Relaxed structures from a DFT study of the asymmetric 33.3° tilt grain boundary about [111], (-1 7 -6)/(-2 3 -1) in fcc Cu

They can include metastable forms and reference structures, such as a clean host or a free molecule. Learned potentials proposed many of the starting structures, and made any amorphous part.

A form of the boundary (Cu327), relaxed in r2SCAN:
327
Lattice="6.1932 0 0.0073 -2.0644 19.2276 -0.0064 0.27 5.6144 31.77" pbc="T T T"
Cu 0 0 0
Cu 2.064 9.614 0
Cu 4.156 1.454 0.194
Cu -0.018 11.044 0.189
Cu 2.096 2.916 0.349
Cu 4.111 12.502 0.431
Cu 0.024 4.372 0.556
Cu 2.053 13.968 0.601
Cu 4.148 5.83 0.734
Cu -0.012 15.415 0.796
Cu 2.082 7.268 0.937
Cu 4.106 16.868 0.977
Cu 2.064 18.332 1.14
Cu 0.001 8.712 1.154
Cu 2.096 0.572 1.348
Cu 4.106 10.168 1.387
Cu 0.048 2.032 1.525
Cu 2.05 11.609 1.55
Cu 4.179 3.466 1.698
Cu -0.01 13.056 1.734
Cu 2.097 4.916 1.885
Cu 4.131 14.52 1.933
Cu 0.01 6.388 2.063
Cu 2.056 15.962 2.182
Cu 4.13 7.833 2.321
Cu -0.002 17.432 2.281
Cu 2.044 9.237 2.516
Cu 4.162 18.909 2.468
Cu 4.185 1.137 2.698
Cu -0.031 10.695 2.68
Cu 2.135 2.591 2.861
Cu 4.133 12.165 2.974
Cu 0.079 4.039 3.077
Cu 2.078 13.633 3.074
Cu 4.162 5.453 3.197
Cu 0.013 15.05 3.302
Cu 2.037 6.894 3.424
Cu 4.123 16.529 3.477
Cu 2.099 18.003 3.587
Cu -0.044 8.376 3.747
Cu 0.059 19.46 3.844
Cu 0.072 1.735 4.025
Cu 4.11 9.837 3.957
Cu 2.072 11.221 3.984
Cu 4.238 3.174 4.208
Cu 0.049 12.727 4.178
Cu 2.163 4.598 4.422
Cu 4.106 14.212 4.404
Cu -0.009 6.037 4.527
Cu 0.093 17.031 4.7
Cu 4.049 7.329 4.773
Cu 2.069 15.545 4.906
Cu 4.179 18.589 4.902
Cu 2.067 8.798 5.018
Cu 0.039 10.468 5.143
Cu 2.113 20.034 5.216
Cu 2.183 2.275 5.342
Cu 2.098 13.122 5.497
Cu 0.219 3.877 5.735
Cu 4.237 5.176 5.777
Cu 4.542 12.178 5.819
Cu -0.17 14.498 5.866
Cu 1.864 6.484 5.987
Cu 4.336 16.374 5.985
Cu 2.166 17.766 5.989
Cu 4.509 9.02 6.286
Cu 2.695 10.733 6.311
Cu -0.026 18.845 6.309
Cu 0.215 1.291 6.427
Cu 4.419 2.777 6.613
Cu -0.416 6.955 6.809
Cu 3.663 14.222 6.871
Cu 2.489 4.143 7.044
Cu 0.717 9.257 7.028
Cu 0.751 11.938 7.066
Cu 0.373 16.613 7.154
Cu 2.559 1.444 7.615
Cu 3.977 18.362 7.555
Cu 3.448 6.904 7.672
Cu 1.292 14.263 7.701
Cu 2.657 16.216 7.734
Cu 5.015 10.759 7.807
Cu 0.549 3.029 8.046
Cu 4.895 4.631 8.105
Cu 3.066 9.323 8.248
Cu 1.01 5.506 8.25
Cu -0.917 13.204 8.26
Cu 3.021 12.01 8.444
Cu 1.635 18.474 8.361
Cu 2.901 20.563 8.41
Cu -1.127 15.634 8.61
Cu 1.215 7.833 8.771
Cu 1.073 10.503 9.14
Cu 3.291 3.001 9.197
Cu -0.592 18.062 9.227
Cu 5.287 6.709 9.265
Cu 3.168 14.323 9.314
Cu 3.136 5.38 9.629
Cu 5.269 9.107 9.582
Cu -0.841 20.555 9.647
Cu 1.102 12.936 9.701
Cu 3.337 16.862 9.838
Cu 1.107 15.551 9.912
Cu 5.218 11.603 10.133
Cu 1.196 3.906 10.193
Cu 3.231 7.772 10.171
Cu 3.392 19.189 10.227
Cu 5.371 2.527 10.542
Cu 3.179 10.257 10.541
Cu -0.908 14.091 10.629
Cu 1.131 6.352 10.693
Cu 1.295 17.904 10.741
Cu 5.266 4.972 11.007
Cu 1.266 20.372 10.964
Cu 1.134 8.854 11.069
Cu 3.201 12.678 11.097
Cu -0.818 16.518 11.152
Cu 3.272 3.622 11.575
Cu 5.277 7.489 11.597
Cu 1.132 11.319 11.566
Cu 3.236 15.173 11.632
Cu -0.78 18.984 11.621
Cu 1.227 2.217 12.03
Cu 3.23 6.092 12.05
Cu 5.255 9.954 12.008
Cu 1.165 13.828 12.025
Cu 3.321 17.629 12.178
Cu 1.179 4.703 12.542
Cu 3.202 8.592 12.517
Cu -0.906 12.432 12.523
Cu 3.286 20.112 12.534
Cu 1.215 16.256 12.568
Cu 5.332 3.34 12.969
Cu 1.16 7.206 13.013
Cu 3.211 11.045 12.987
Cu -0.874 14.89 13.043
Cu 1.236 18.753 13.06
Cu 5.304 5.809 13.453
Cu 1.139 9.682 13.465
Cu 3.239 13.514 13.498
Cu 1.204 21.198 13.468
Cu -0.827 17.356 13.557
Cu 5.277 8.307 13.947
Cu 3.256 4.437 13.96
Cu 1.165 12.158 13.954
Cu 3.278 15.979 14.03
Cu -0.859 19.832 13.995
Cu 1.194 3.062 14.438
Cu 3.231 6.92 14.42
Cu 5.283 10.779 14.417
Cu 1.199 14.614 14.462
Cu 3.282 18.47 14.501
Cu 1.179 5.54 14.908
Cu 3.216 9.402 14.904
Cu -0.877 13.243 14.94
Cu 3.255 20.94 14.928
Cu 1.221 17.091 14.969
Cu 5.317 4.17 15.383
Cu 1.155 8.026 15.372
Cu 3.238 11.868 15.397
Cu -0.848 15.706 15.446
Cu 1.195 19.568 15.43
Cu 5.291 6.645 15.84
Cu 1.165 10.507 15.858
Cu 3.272 14.329 15.913
Cu -0.855 18.191 15.931
Cu 1.186 22.032 15.879
Cu 3.241 5.267 16.341
Cu 5.284 9.13 16.325
Cu 1.198 12.968 16.374
Cu 3.281 16.809 16.399
Cu -0.881 20.666 16.388
Cu 1.181 3.896 16.842
Cu 3.216 7.745 16.802
Cu 5.313 11.593 16.831
Cu 1.221 15.434 16.866
Cu 3.258 19.296 16.863
Cu 1.154 6.366 17.27
Cu 3.238 10.222 17.309
Cu 3.243 21.774 17.332
Cu -0.847 14.057 17.354
Cu 1.205 17.916 17.351
Cu 1.159 8.856 17.741
Cu 5.295 5.004 17.776
Cu 3.271 12.677 17.817
Cu -0.841 16.528 17.823
Cu 1.18 20.399 17.811
Cu 5.263 7.479 18.214
Cu 3.233 3.638 18.303
Cu 1.197 11.321 18.272
Cu 3.297 15.154 18.305
Cu -0.868 19.027 18.317
Cu 3.2 6.083 18.711
Cu 5.31 9.946 18.728
Cu 1.225 13.79 18.784
Cu 3.276 17.63 18.758
Cu -0.896 21.495 18.802
Cu 1.15 4.723 19.237
Cu 3.221 8.58 19.203
Cu 5.342 12.404 19.248
Cu 3.258 20.133 19.228
Cu 1.234 16.243 19.254
Cu 1.115 7.206 19.593
Cu 3.271 11.008 19.746
Cu 1.206 18.743 19.721
Cu 3.21 22.618 19.741
Cu -0.819 14.882 19.763
Cu 5.216 5.852 20.15
Cu 1.2 9.663 20.139
Cu 3.304 13.517 20.205
Cu -0.841 17.347 20.173
Cu 1.164 21.214 20.196
Cu 5.254 8.317 20.619
Cu 1.236 12.158 20.674
Cu 3.302 15.981 20.701
Cu 3.17 4.463 20.807
Cu -0.829 19.863 20.764
Cu 3.141 6.932 21.03
Cu 5.344 10.745 21.142
Cu 3.306 18.483 21.078
Cu 1.257 14.579 21.23
Cu -0.935 22.308 21.229
Cu 1.044 5.646 21.544
Cu -0.782 13.232 21.638
Cu 1.205 17.064 21.6
Cu 3.24 20.929 21.578
Cu 1.1 7.974 21.933
Cu 3.33 9.284 21.858
Cu 5.278 4.28 22.124
Cu 3.334 11.899 22.07
Cu 1.3 19.455 22.142
Cu -0.833 15.729 22.189
Cu 5.028 6.773 22.544
Cu 1.268 10.512 22.457
Cu -0.851 18.127 22.506
Cu 3.363 14.332 22.63
Cu 1.145 21.834 22.573
Cu 3.222 17.002 23
Cu 5.564 9.201 23.161
Cu 1.416 12.826 23.327
Cu 1.536 4.273 23.36
Cu 2.802 6.362 23.409
Cu 5.353 11.632 23.511
Cu 1.37 15.512 23.523
Cu 3.426 19.33 23.521
Cu -0.459 20.205 23.666
Cu 3.887 21.807 23.725
Cu 1.779 8.619 24.037
Cu -0.579 14.076 23.964
Cu 3.144 10.572 24.07
Cu 0.988 17.931 24.099
Cu 0.459 6.473 24.215
Cu 1.877 23.392 24.156
Cu 4.063 8.223 24.617
Cu 3.685 12.897 24.705
Cu 3.719 15.579 24.743
Cu 1.948 20.693 24.727
Cu 0.773 10.614 24.9
Cu 4.852 17.88 24.961
Cu 0.018 22.058 25.158
Cu 4.221 23.545 25.344
Cu 4.463 5.99 25.462
Cu 1.741 14.102 25.46
Cu -0.072 15.816 25.485
Cu 2.27 7.069 25.782
Cu 0.101 8.462 25.785
Cu 2.573 18.352 25.783
Cu 4.606 10.338 25.905
Cu -0.106 12.657 25.952
Cu 0.2 19.66 25.994
Cu 4.217 20.959 26.035
Cu 2.338 11.714 26.273
Cu 2.253 22.561 26.429
Cu 2.323 4.801 26.555
Cu 4.397 14.368 26.628
Cu 2.369 16.038 26.752
Cu 0.257 6.247 26.869
Cu 2.368 9.291 26.864
Cu 0.387 17.506 26.998
Cu 4.343 7.804 27.071
Cu 4.445 18.799 27.244
Cu 2.273 20.237 27.349
Cu 0.331 10.624 27.367
Cu 4.387 12.108 27.593
Cu 0.198 21.662 27.563
Cu 4.365 23.101 27.745
Cu 2.364 13.615 27.787
Cu 0.327 14.999 27.814
Cu 4.378 5.376 27.927
Cu 4.481 16.46 28.023
Cu 2.337 6.832 28.183
Cu 0.313 8.307 28.294
Cu 2.399 17.942 28.347
Cu 4.423 9.785 28.469
Cu 0.274 19.383 28.574
Cu 2.358 11.202 28.696
Cu 4.357 20.796 28.694
Cu 0.303 12.671 28.796
Cu 2.301 22.245 28.91
Cu 4.468 14.141 29.091
Cu 0.251 23.699 29.072
Cu 0.274 5.926 29.303
Cu 2.392 15.599 29.255
Cu 0.306 17.002 29.449
Cu 4.438 7.403 29.49
Cu 2.381 8.873 29.589
Cu 4.426 18.447 29.708
Cu 0.305 10.315 29.838
Cu 2.34 19.919 29.886
Cu 4.446 11.78 30.037
Cu 0.258 21.369 30.073
Cu 2.386 13.226 30.221
Cu 4.388 22.804 30.246
Cu 0.331 14.668 30.384
Cu 2.34 24.263 30.423
Cu 2.372 6.504 30.631
Cu 4.436 16.124 30.617
Cu 0.33 7.967 30.794
Cu 2.355 17.568 30.834
Cu 4.449 9.421 30.975
Cu 0.289 19.005 31.036
Cu 2.383 10.867 31.17
Cu 4.412 20.464 31.215
Cu 0.325 12.334 31.34
Cu 2.34 21.92 31.422
Cu 4.454 13.792 31.581
Cu 0.281 23.382 31.577
